Relaxed structures: Pnma TlF3(010) on P63/mmc MoTe2(0001)

3 cells of TlF3(010) on 8 of MoTe2(0001), with [100] along [1-100]; the film is strained by +2.7% and +0.7% in the plane and −1.5% along its normal. The learned potential PET-MAD placed the film on the substrate, for up to three pairs of terminations. DFT then relaxed up to 6 Å on each side of the interface, with the rest of the substrate held and the rest of the film rigid, and the same atoms of each slab alone.

The interface (108 F, 32 Mo, 64 Te and 36 Tl atoms), relaxed in r2SCAN+rVV10:
240
Lattice="0 6.1415 0 -14.1833 0 0 0 0 60.48" pbc="T T F"
Te -12.415 1.024 6.775
Te -8.869 1.024 6.775
Te -5.324 1.024 6.775
Te -1.778 1.024 6.775
Te -10.642 4.094 6.775
Te -7.097 4.094 6.775
Te -3.551 4.094 6.775
Te -0.005 4.094 6.775
Mo -10.644 2.048 8.564
Mo -7.099 2.048 8.564
Mo -3.553 2.048 8.564
Mo -0.007 2.048 8.564
Mo -12.417 5.119 8.564
Mo -8.871 5.119 8.564
Mo -5.326 5.119 8.564
Mo -1.78 5.119 8.564
Te -12.416 1.024 10.358
Te -8.87 1.024 10.358
Te -5.325 1.024 10.358
Te -1.779 1.024 10.358
Te -10.643 4.094 10.358
Te -7.098 4.094 10.358
Te -3.552 4.094 10.358
Te -0.006 4.094 10.358
Te -10.637 2.047 13.836
Te -7.092 2.047 13.836
Te -3.546 2.047 13.836
Te 0 2.047 13.836
Te -12.41 5.118 13.836
Te -8.865 5.118 13.836
Te -5.319 5.118 13.836
Te -1.773 5.118 13.836
Mo -12.41 1.024 15.631
Mo -8.865 1.024 15.631
Mo -5.319 1.024 15.631
Mo -1.773 1.024 15.631
Mo -10.637 4.094 15.631
Mo -7.092 4.094 15.631
Mo -3.546 4.094 15.631
Mo 0 4.094 15.631
Te -10.637 2.047 17.427
Te -7.092 2.047 17.427
Te -3.546 2.047 17.427
Te 0 2.047 17.427
Te -12.41 5.118 17.427
Te -8.865 5.118 17.427
Te -5.319 5.118 17.427
Te -1.773 5.118 17.427
Te -12.41 1.024 20.956
Te -8.865 1.024 20.956
Te -5.319 1.024 20.956
Te -1.773 1.024 20.956
Te -10.637 4.094 20.956
Te -7.092 4.094 20.956
Te -3.546 4.094 20.956
Te 0 4.094 20.956
Mo -10.637 2.047 22.751
Mo -7.092 2.047 22.751
Mo -3.546 2.047 22.751
Mo 0 2.047 22.751
Mo -12.41 5.118 22.751
Mo -8.865 5.118 22.751
Mo -5.319 5.118 22.751
Mo -1.773 5.118 22.751
Te -12.41 1.024 24.546
Te -8.865 1.024 24.546
Te -5.319 1.024 24.546
Te -1.773 1.024 24.546
Te -10.637 4.094 24.546
Te -7.092 4.094 24.546
Te -3.546 4.094 24.546
Te 0 4.094 24.546
Te -14.167 1.989 27.973
Te -10.618 1.978 27.98
Te -7.078 1.985 27.998
Te -3.53 1.995 27.987
Te -12.392 5.062 27.993
Te -8.849 5.053 27.994
Te -5.306 5.05 27.974
Te -1.756 5.066 27.977
Mo -5.297 0.939 29.764
Mo -12.397 0.986 29.774
Mo -8.857 0.956 29.784
Mo -1.75 0.968 29.766
Mo -14.177 4.025 29.763
Mo -10.62 4.009 29.772
Mo -7.068 4.041 29.783
Mo -3.529 4.056 29.77
Te -7.059 1.978 31.549
Te -3.536 1.997 31.541
Te -12.397 5.062 31.534
Te -14.174 1.993 31.586
Te -10.621 1.975 31.593
Te -8.862 5.043 31.569
Te -5.298 5.052 31.595
Te -1.747 5.068 31.571
F -3.319 0.359 34.026
F -8.047 0.453 34.039
F -12.206 3.445 34.028
F -7.459 3.544 34.047
F -12.806 0.45 34.063
F -2.697 3.462 34.058
F -9.689 2.788 35.043
F -4.978 2.782 34.989
F -10.543 5.856 35.005
F -1.068 5.863 35.04
F -0.25 2.799 35.069
F -5.814 5.873 35.056
Tl -11.544 1.712 35.362
Tl -6.831 1.729 35.361
Tl -2.09 1.699 35.368
Tl -13.406 4.785 35.365
Tl -8.687 4.799 35.36
Tl -3.967 4.77 35.357
F -12.895 0.441 36.618
F -8.181 0.45 36.611
F -3.455 0.452 36.598
F -12.047 3.529 36.601
F -7.332 3.521 36.611
F -2.624 3.503 36.612
F -10.549 1.541 37.441
F -1.073 1.547 37.44
F -5.802 1.553 37.427
F -9.704 4.626 37.429
F -4.97 4.608 37.436
F -0.254 4.62 37.435
F -13.066 2.263 38.736
F -8.344 2.271 38.731
F -3.603 2.256 38.747
F -11.907 5.331 38.731
F -7.17 5.338 38.727
F -2.447 5.332 38.736
Tl -13.861 0.234 38.787
Tl -9.129 0.236 38.789
Tl -4.402 0.231 38.785
Tl -11.11 3.305 38.788
Tl -6.381 3.305 38.789
Tl -1.651 3.305 38.787
F -10.598 1.47 40.003
F -5.87 1.47 40.003
F -1.142 1.47 40.003
F -9.644 4.544 40.005
F -4.916 4.544 40.005
F -0.188 4.544 40.005
F -12.956 0.398 40.908
F -8.229 0.398 40.908
F -3.501 0.398 40.908
F -12.006 3.475 40.91
F -7.278 3.475 40.91
F -2.55 3.475 40.91
Tl -11.487 1.66 42.168
Tl -6.76 1.66 42.168
Tl -2.032 1.66 42.168
F -9.516 2.7 42.164
F -4.789 2.7 42.164
F -0.061 2.7 42.164
Tl -13.475 4.734 42.169
Tl -8.747 4.734 42.169
Tl -4.019 4.734 42.169
F -10.721 5.76 42.169
F -5.994 5.76 42.169
F -1.266 5.76 42.169
F -12.969 0.409 43.423
F -8.241 0.409 43.423
F -3.513 0.409 43.423
F -12.01 3.471 43.432
F -7.282 3.471 43.432
F -2.554 3.471 43.432
F -10.609 1.462 44.34
F -5.881 1.462 44.34
F -1.154 1.462 44.34
F -9.644 4.545 44.335
F -4.916 4.545 44.335
F -0.188 4.545 44.335
Tl -13.85 0.22 45.597
Tl -9.122 0.22 45.597
Tl -4.394 0.22 45.597
F -13.092 2.26 45.604
F -8.365 2.26 45.604
F -3.637 2.26 45.604
Tl -11.122 3.284 45.598
Tl -6.394 3.284 45.598
Tl -1.666 3.284 45.598
F -11.886 5.318 45.594
F -7.158 5.318 45.594
F -2.43 5.318 45.594
F -10.598 1.47 46.859
F -5.87 1.47 46.859
F -1.142 1.47 46.859
F -9.644 4.544 46.862
F -4.916 4.544 46.862
F -0.188 4.544 46.862
F -12.956 0.398 47.764
F -8.229 0.398 47.764
F -3.501 0.398 47.764
F -12.006 3.475 47.766
F -7.278 3.475 47.766
F -2.55 3.475 47.766
Tl -11.495 1.662 49.019
Tl -6.767 1.662 49.019
Tl -2.039 1.662 49.019
F -9.535 2.718 48.991
F -4.807 2.718 48.991
F -0.079 2.718 48.991
Tl -13.475 4.731 49.016
Tl -8.747 4.731 49.016
Tl -4.019 4.731 49.016
F -10.702 5.795 48.996
F -5.975 5.795 48.996
F -1.247 5.795 48.996
F -12.906 0.337 50.307
F -8.179 0.337 50.307
F -3.451 0.337 50.307
F -12.06 3.41 50.307
F -7.332 3.41 50.307
F -2.604 3.41 50.307
F -10.516 1.466 51.14
F -5.788 1.466 51.14
F -1.06 1.466 51.14
F -9.723 4.536 51.137
F -4.995 4.536 51.137
F -0.267 4.536 51.137
Tl -13.928 0.147 52.461
Tl -9.2 0.147 52.461
Tl -4.473 0.147 52.461
Tl -11.033 3.217 52.465
Tl -6.306 3.217 52.465
Tl -1.578 3.217 52.465
F -12.897 2.15 52.632
F -8.169 2.15 52.632
F -3.442 2.15 52.632
F -12.068 5.221 52.639
F -7.34 5.221 52.639
F -2.612 5.221 52.639
F -10.407 1.444 53.702
F -5.679 1.444 53.702
F -0.951 1.444 53.702
F -9.828 4.517 53.7
F -5.1 4.517 53.7
F -0.372 4.517 53.7

The strained slab of Pnma TlF3(010) alone (108 F and 36 Tl atoms), relaxed in r2SCAN+rVV10:
144
Lattice="0 6.1415 0 -14.1833 0 0 0 0 33.6" pbc="T T F"
F -12.781 0.373 6.991
F -8.049 0.375 6.989
F -3.325 0.375 6.985
F -12.188 3.444 6.986
F -7.46 3.449 6.986
F -2.733 3.451 6.987
F -9.703 2.738 8.059
F -4.978 2.738 8.063
F -0.246 2.734 8.063
F -10.539 5.807 8.059
F -5.812 5.814 8.062
F -1.077 5.812 8.064
Tl -11.566 1.67 8.231
Tl -6.841 1.674 8.233
Tl -2.113 1.672 8.23
Tl -13.4 4.74 8.231
Tl -8.676 4.744 8.231
Tl -3.949 4.746 8.233
F -12.888 0.376 9.544
F -8.156 0.377 9.547
F -3.43 0.378 9.549
F -12.09 3.442 9.548
F -7.363 3.447 9.549
F -2.633 3.446 9.55
F -10.543 1.491 10.371
F -5.818 1.491 10.372
F -1.086 1.496 10.371
F -9.701 4.561 10.373
F -4.966 4.559 10.377
F -0.246 4.564 10.372
Tl -13.862 0.179 11.669
Tl -9.136 0.178 11.669
Tl -4.409 0.177 11.67
F -13.073 2.2 11.693
F -8.34 2.198 11.694
F -3.612 2.198 11.697
Tl -11.11 3.247 11.671
Tl -6.38 3.249 11.67
Tl -1.653 3.249 11.672
F -11.904 5.267 11.688
F -7.18 5.264 11.684
F -2.448 5.268 11.688
F -10.601 1.431 12.919
F -5.873 1.431 12.919
F -1.145 1.431 12.919
F -9.646 4.505 12.922
F -4.918 4.505 12.922
F -0.191 4.505 12.922
F -12.959 0.359 13.825
F -8.231 0.359 13.825
F -3.503 0.359 13.825
F -12.008 3.436 13.827
F -7.28 3.436 13.827
F -2.553 3.436 13.827
Tl -11.49 1.621 15.085
Tl -6.762 1.621 15.085
Tl -2.034 1.621 15.085
F -9.519 2.662 15.081
F -4.791 2.662 15.081
F -0.064 2.662 15.081
Tl -13.477 4.696 15.086
Tl -8.749 4.696 15.086
Tl -4.022 4.696 15.086
F -10.724 5.722 15.086
F -5.996 5.722 15.086
F -1.268 5.722 15.086
F -12.971 0.37 16.34
F -8.244 0.37 16.34
F -3.516 0.37 16.34
F -12.012 3.432 16.348
F -7.284 3.432 16.348
F -2.557 3.432 16.348
F -10.612 1.423 17.256
F -5.884 1.423 17.256
F -1.156 1.423 17.256
F -9.646 4.506 17.251
F -4.918 4.506 17.251
F -0.191 4.506 17.251
Tl -13.852 0.181 18.514
Tl -9.124 0.181 18.514
Tl -4.397 0.181 18.514
F -13.095 2.222 18.52
F -8.367 2.222 18.52
F -3.639 2.222 18.52
Tl -11.124 3.245 18.515
Tl -6.396 3.245 18.515
Tl -1.669 3.245 18.515
F -11.888 5.28 18.511
F -7.16 5.28 18.511
F -2.432 5.28 18.511
F -10.601 1.431 19.775
F -5.873 1.431 19.775
F -1.145 1.431 19.775
F -9.646 4.505 19.778
F -4.918 4.505 19.778
F -0.191 4.505 19.778
F -12.959 0.359 20.681
F -8.231 0.359 20.681
F -3.503 0.359 20.681
F -12.008 3.436 20.683
F -7.28 3.436 20.683
F -2.553 3.436 20.683
Tl -11.498 1.623 21.936
Tl -6.77 1.623 21.936
Tl -2.042 1.623 21.936
F -9.537 2.68 21.908
F -4.81 2.68 21.908
F -0.082 2.68 21.908
Tl -13.477 4.693 21.932
Tl -8.75 4.693 21.932
Tl -4.022 4.693 21.932
F -10.705 5.756 21.912
F -5.977 5.756 21.912
F -1.249 5.756 21.912
F -12.909 0.298 23.223
F -8.181 0.298 23.223
F -3.453 0.298 23.223
F -12.062 3.372 23.223
F -7.334 3.372 23.223
F -2.606 3.372 23.223
F -10.518 1.428 24.056
F -5.791 1.428 24.056
F -1.063 1.428 24.056
F -9.725 4.498 24.054
F -4.997 4.498 24.054
F -0.269 4.498 24.054
Tl -13.931 0.108 25.378
Tl -9.203 0.108 25.378
Tl -4.475 0.108 25.378
Tl -11.036 3.179 25.381
Tl -6.308 3.179 25.381
Tl -1.581 3.179 25.381
F -12.9 2.111 25.548
F -8.172 2.111 25.548
F -3.444 2.111 25.548
F -12.07 5.183 25.555
F -7.342 5.183 25.555
F -2.615 5.183 25.555
F -10.409 1.405 26.619
F -5.682 1.405 26.619
F -0.954 1.405 26.619
F -9.83 4.478 26.617
F -5.102 4.478 26.617
F -0.374 4.478 26.617
